Relaxed surfaces of BaOK4C2N4 (C2/m)

Miller indices refer to the conventional cell with roughly a = 5.7 Å, b = 5.6 Å, c = 13.6 Å, beta = 92.6°. A slab's termination, or an adsorbate's site, needn't be the most stable one. Unless it was free, the lattice is the bulk crystal's, which may come from another functional.

A (20-1) slab (4 Ba, 8 C, 16 K, 16 N and 4 O atoms), relaxed in r2SCAN:
48
Lattice="5.6068 0 0 2.8034 13.8959 0 0 0 25.03" pbc="T T F"
K 2.803 2.394 7.88
N 5.607 2.797 7.878
C 5.607 4.01 8.112
K 5.607 7.942 8.105
N 2.803 8.518 8.133
C 2.803 9.74 8.326
N 5.607 5.213 8.414
K 2.803 5.79 8.386
Ba 2.803 13.871 8.521
N 2.803 10.956 8.566
K 5.607 11.334 8.563
O 5.607 13.887 8.729
K 5.607 2.957 10.749
N 2.803 3.278 10.651
N 5.607 8.883 10.822
O 5.607 0.303 10.976
C 2.803 4.469 10.969
K 2.803 8.421 10.965
Ba 2.803 0.34 11.161
K 5.607 6.125 11.221
C 5.607 10.069 11.177
N 2.803 5.665 11.295
K 2.803 11.59 11.411
N 5.607 11.25 11.535
N 5.607 3.735 13.495
K 2.803 3.395 13.619
N 2.803 9.32 13.735
K 5.607 8.86 13.809
Ba 5.607 0.749 13.869
C 5.607 4.917 13.854
O 2.803 0.787 14.054
K 2.803 6.564 14.065
C 2.803 10.516 14.061
N 5.607 6.103 14.208
K 5.607 12.029 14.281
N 2.803 11.708 14.379
O 5.607 1.098 16.301
Ba 2.803 1.114 16.509
K 5.607 3.652 16.467
N 2.803 4.03 16.465
K 2.803 9.196 16.644
N 5.607 9.772 16.616
C 2.803 5.245 16.704
N 2.803 6.468 16.897
K 5.607 7.043 16.925
C 5.607 10.976 16.918
N 5.607 12.188 17.152
K 2.803 12.591 17.15

A (001) slab (1 Ba, 2 C, 4 K, 4 N and 1 O atoms), relaxed in r2SCAN:
12
Lattice="3.9843 0 0 -0.0393 3.9841 0 0 0 27.2887" pbc="T T F"
K 0.566 3.385 7.939
N 2.538 1.432 8.417
C 2.901 1.073 9.544
N 3.256 0.721 10.674
K 1.203 2.754 11.04
Ba 3.239 0.738 13.644
O 1.227 2.73 13.644
K 1.251 2.706 16.249
N 3.222 0.755 16.615
C 3.577 0.403 17.745
N 3.94 0.044 18.872
K 1.889 2.075 19.35
